Relaxed point defects in Y2Ge5 (Pmmn)

Each is one defect in a periodic cell, named by the atoms that it adds and removes. Nearby atoms may have rearranged, and its site needn't be the most stable one. Unless it was free, the lattice is the bulk crystal's, which may come from another functional.

Ni in place of one Y atom (Ge60NiY23), relaxed in r2SCAN:
84
Lattice="3.8967 -8.0215 0 7.7935 8.0215 0 15.5869 20.0538 18.8324" pbc="T T T"
Ge 4.928 -1.04 0.08
Ge 8.795 -0.982 0.125
Ge 8.8 3.008 0.132
Ge 4.925 3.052 0.088
Ge 1.111 -0.829 0.204
Ge 5.004 -5.283 0.254
Ni 9.763 8.988 1.87
Y 4.927 1.011 2.331
Y 4.796 -2.991 2.379
Y 8.724 1.001 2.409
Y 4.848 5.012 2.392
Y 8.732 5.007 2.396
Ge 10.58 7.134 3.218
Ge 10.563 10.903 3.159
Ge 6.789 -1.024 3.34
Ge 10.709 2.924 3.348
Ge 6.828 7.115 3.347
Ge 6.793 3.026 3.374
Ge 12.575 7.061 4.838
Ge 12.555 11.002 4.839
Ge 8.734 -1.007 4.92
Ge 8.74 3.015 4.937
Ge 12.626 3.019 4.907
Ge 8.723 7.007 4.944
Y 10.679 1.003 5.898
Y 6.758 4.999 5.905
Y 10.681 5.031 5.904
Y 14.538 5.015 5.892
Y 10.659 9.026 5.907
Y 14.568 9.027 5.895
Ge 10.681 3.01 8.167
Ge 8.732 5.019 8.206
Ge 12.626 5.018 8.207
Ge 10.672 7.024 8.173
Ge 14.591 7.024 8.163
Ge 8.729 9.028 8.208
Ge 12.629 9.031 8.201
Ge 16.525 9.037 8.207
Ge 10.682 11.034 8.169
Ge 14.588 11.024 8.166
Ge 12.614 13.048 8.197
Ge 14.584 15.04 8.167
Ge 14.606 7.016 10.628
Ge 10.71 11.026 10.634
Ge 14.603 11.036 10.632
Ge 18.5 11.032 10.632
Ge 14.607 15.028 10.633
Ge 18.502 15.033 10.635
Ge 12.651 5.018 10.673
Ge 12.646 9.025 10.666
Ge 16.546 9.027 10.671
Ge 12.647 13.035 10.665
Ge 16.546 13.035 10.674
Ge 16.544 17.048 10.67
Y 12.668 11.029 12.936
Y 16.567 11.036 12.938
Y 12.671 15.039 12.933
Y 16.564 15.04 12.939
Y 20.461 15.038 12.931
Y 16.564 19.055 12.933
Ge 14.626 9.024 13.92
Ge 14.63 13.035 13.925
Ge 18.519 13.037 13.934
Ge 18.518 17.038 13.93
Ge 14.625 17.05 13.929
Ge 18.519 21.058 13.924
Ge 16.576 9.032 15.512
Ge 16.585 13.037 15.535
Ge 20.468 13.038 15.515
Ge 16.573 17.049 15.518
Ge 20.479 17.031 15.507
Ge 20.477 21.058 15.507
Y 18.542 19.037 16.449
Y 18.536 11.028 16.509
Y 22.434 15.042 16.467
Y 18.532 15.061 16.512
Y 22.414 19.04 16.493
Y 22.421 23.065 16.488
Ge 18.662 21.035 18.63
Ge 26.187 21.082 18.702
Ge 22.387 16.952 18.802
Ge 18.418 17.148 18.794
Ge 22.453 21.039 18.769
Ge 22.35 25.082 18.801

Ni in place of one Ge atom (Ge59NiY24), relaxed in r2SCAN:
84
Lattice="3.8967 -8.0215 0 7.7935 8.0215 0 15.5869 20.0538 18.8324" pbc="T T T"
Ge 4.878 -5.006 0.078
Ge 0.98 -0.994 0.078
Ge 4.872 -0.993 0.078
Ge 8.767 -0.993 0.078
Ge 4.871 3.014 0.074
Ge 8.765 3.013 0.071
Y 4.873 -3 2.363
Y 4.875 1.01 2.369
Y 8.765 1.012 2.367
Y 4.875 5.021 2.364
Y 8.764 5.021 2.364
Y 8.77 9.034 2.364
Ge 6.823 -0.999 3.33
Ge 6.821 3.02 3.333
Ge 10.715 3.019 3.325
Ge 6.82 7.03 3.332
Ge 10.716 7.026 3.328
Ge 10.723 11.039 3.333
Ge 8.77 -1.001 4.924
Ge 8.77 3.018 4.922
Ge 12.666 3.016 4.909
Ge 8.767 7.034 4.916
Ge 12.666 7.024 4.916
Ge 12.67 11.04 4.927
Y 10.719 1.022 5.888
Y 6.829 5.025 5.917
Y 10.716 5.024 5.907
Y 14.605 5.015 5.914
Y 10.722 9.031 5.892
Y 14.622 9.025 5.907
Ge 14.609 11.045 8.148
Ge 10.7 3.05 8.167
Ge 8.8 4.978 8.236
Ge 12.634 5.04 8.233
Ge 10.769 7.023 8.182
Ge 14.651 6.984 8.164
Ge 16.573 9.003 8.197
Ge 12.669 9.073 8.176
Ge 10.799 11.027 8.165
Ge 12.665 13.023 8.223
Ge 14.596 15.089 8.16
Ge 8.795 9.027 8.292
Ge 14.581 7.022 10.622
Ge 12.718 8.998 10.646
Ge 10.387 10.607 10.575
Ge 18.704 10.682 10.597
Ge 14.626 11.01 10.611
Ge 14.749 15.168 10.623
Ge 18.341 15.408 10.622
Ni 16.476 16.963 10.625
Ge 12.737 4.938 10.692
Ge 16.522 9.039 10.66
Ge 16.403 13.052 10.689
Ge 12.941 13.152 10.668
Y 12.629 11.029 12.891
Y 16.582 11.031 12.91
Y 12.652 15.049 12.922
Y 20.433 15.03 12.91
Y 16.571 15.006 12.988
Y 16.547 19.081 12.999
Ge 14.599 9.038 13.885
Ge 14.6 13.019 13.902
Ge 14.621 17.037 13.898
Ge 18.496 17.047 13.907
Ge 18.504 21.063 13.916
Ge 18.507 13.032 13.95
Ge 16.55 9.03 15.483
Ge 16.545 13.032 15.514
Ge 20.46 13.037 15.526
Ge 16.556 17.043 15.502
Ge 20.457 17.048 15.484
Ge 20.454 21.053 15.496
Y 18.5 11.026 16.474
Y 18.511 15.044 16.473
Y 22.405 15.043 16.462
Y 18.513 19.05 16.468
Y 22.399 19.05 16.467
Y 22.393 23.062 16.465
Ge 18.507 21.058 18.748
Ge 18.507 17.049 18.756
Ge 22.405 17.042 18.755
Ge 22.403 21.058 18.759
Ge 26.295 21.06 18.753
Ge 22.396 25.065 18.759
